Relaxed structures: monolayer Bi2Se3 on NbSe2

The learned potential PET-MAD placed the sheet on the contact. DFT then relaxed the sheet and the contact's outer planes.

The sheet on a slab of the contact (Bi18Nb26Se79), relaxed in r2SCAN+rVV10:
123
Lattice="12.3884 0 0 -6.1942 10.7287 0 0 0 34.0045" pbc="T T F"
Se 5.241 0.275 7.002
Se 8.577 1.1 7.002
Se -0.476 1.926 7.002
Se 2.859 2.751 7.002
Se 6.194 3.576 7.002
Se 9.53 4.402 7.002
Se 0.477 5.227 7.002
Se 3.812 6.052 7.002
Se 7.147 6.877 7.002
Se -1.906 7.703 7.002
Se 1.429 8.528 7.002
Se 4.765 9.353 7.002
Se -4.288 10.178 7.002
Nb 10.482 0.55 8.684
Nb 1.429 1.375 8.684
Nb 4.765 2.201 8.684
Nb 8.1 3.026 8.684
Nb -0.953 3.851 8.684
Nb 2.382 4.677 8.684
Nb 5.718 5.502 8.684
Nb -3.335 6.327 8.684
Nb 0 7.152 8.684
Nb 3.335 7.978 8.684
Nb 6.671 8.803 8.684
Nb -2.382 9.628 8.684
Nb 0.953 10.454 8.684
Se 5.241 0.275 10.349
Se 8.577 1.1 10.349
Se -0.476 1.926 10.349
Se 2.859 2.751 10.349
Se 6.194 3.576 10.349
Se 9.53 4.402 10.349
Se 0.477 5.227 10.349
Se 3.812 6.052 10.349
Se 7.147 6.877 10.349
Se -1.906 7.703 10.349
Se 1.429 8.528 10.349
Se 4.765 9.353 10.349
Se -4.288 10.178 10.349
Se -3.796 8.222 13.349
Se 3.376 0.828 13.388
Se 6.724 1.674 13.383
Se 10.009 2.47 13.42
Se 0.925 3.286 13.406
Se 4.268 4.171 13.408
Se 7.641 4.973 13.358
Se -1.448 5.787 13.356
Se 1.872 6.638 13.398
Se 5.23 7.427 13.429
Se -0.451 9.09 13.417
Se 2.867 9.899 13.427
Se 6.181 10.678 13.384
Nb 1.425 1.303 15.02
Nb 4.847 2.248 15.028
Nb 2.312 4.728 15.049
Nb -2.416 9.56 15.046
Nb 10.492 0.571 15.08
Nb 8.107 3.136 15.082
Nb -1.007 3.932 15.073
Nb 5.809 5.489 15.075
Nb -3.325 6.316 15.089
Nb -0.09 7.103 15.082
Nb 3.341 7.955 15.092
Nb 6.774 8.747 15.068
Nb 0.947 10.48 15.077
Se 3.374 0.845 16.651
Se 6.687 1.69 16.744
Se 10.012 2.466 16.749
Se 0.939 3.253 16.676
Se 4.249 4.153 16.686
Se 5.244 7.429 16.742
Se -0.466 9.104 16.727
Se -6.17 10.691 16.724
Se 7.629 4.975 16.82
Se -1.44 5.776 16.82
Se 1.867 6.609 16.762
Se -3.779 8.25 16.79
Se 2.864 9.906 16.757
Se 3.166 0.531 20.038
Se 7.313 0.525 20.011
Se 11.419 0.561 20.016
Se 1.121 4.144 20.019
Se 5.269 4.112 20.016
Se 9.376 4.125 20.005
Se -0.96 7.689 20.008
Se 3.186 7.703 19.999
Se 7.291 7.69 20.014
Bi 1.106 1.744 21.584
Bi 5.251 1.729 21.581
Bi 9.371 1.738 21.571
Bi -0.953 5.319 21.571
Bi 3.186 5.321 21.568
Bi 7.311 5.309 21.574
Bi -3.024 8.879 21.581
Bi 1.115 8.883 21.564
Bi 5.234 8.89 21.568
Se -0.959 2.925 23.52
Se 3.18 2.931 23.506
Se 7.298 2.929 23.524
Se -3.011 6.501 23.529
Se 1.122 6.496 23.515
Se 5.247 6.515 23.518
Se -5.082 10.087 23.512
Se -0.95 10.073 23.512
Se 3.171 10.082 23.514
Bi 3.177 0.544 25.457
Bi 7.307 0.542 25.462
Bi 11.434 0.544 25.461
Bi 1.114 4.121 25.459
Bi 5.243 4.121 25.46
Bi 9.371 4.12 25.463
Bi -0.95 7.695 25.46
Bi 3.178 7.697 25.46
Bi 7.306 7.697 25.461
Se 1.114 1.732 27.014
Se 5.24 1.74 27.015
Se 9.37 1.733 27.019
Se -0.951 5.309 27.017
Se 3.173 5.313 27.017
Se 7.304 5.316 27.018
Se -3.011 8.891 27.015
Se 1.114 8.889 27.019
Se 5.243 8.888 27.018

The sheet on a slab of the contact (Bi6Nb8Se25), relaxed in r2SCAN+rVV10:
39
Lattice="0 7.1525 0 -6.1942 -3.5762 0 0 0 33.7916" pbc="T T F"
Se -5.162 -1.788 6.991
Se -2.065 0 6.991
Se -5.162 1.788 6.991
Se -2.065 3.576 6.991
Nb -4.13 0 8.628
Nb -1.032 1.788 8.628
Nb -4.13 3.576 8.628
Nb -1.032 5.364 8.628
Se -5.162 -1.788 10.246
Se -2.065 0 10.246
Se -5.162 1.788 10.246
Se -2.065 3.576 10.246
Se -3.078 -1.77 13.245
Se -6.148 0.001 13.243
Se -3.079 1.769 13.242
Se -6.161 3.578 13.309
Nb -4.103 0.003 14.888
Nb -1.05 1.862 14.882
Nb -4.002 3.574 14.885
Nb -1.047 5.294 14.882
Se -6.147 3.582 16.447
Se -3.074 -1.769 16.544
Se -6.158 0.004 16.53
Se -3.075 1.762 16.541
Se -4.938 -0.245 19.828
Se -0.845 -0.247 19.824
Se -2.886 3.334 19.818
Bi -4.952 -2.629 21.378
Bi -2.888 0.945 21.39
Bi -0.831 4.526 21.382
Se -2.893 -1.442 23.318
Se -4.96 2.142 23.33
Se -0.82 2.141 23.329
Bi -4.958 -0.243 25.27
Bi -0.824 -0.244 25.268
Bi -2.892 3.328 25.269
Se -4.957 -2.63 26.825
Se -2.892 0.948 26.826
Se -0.826 4.523 26.825
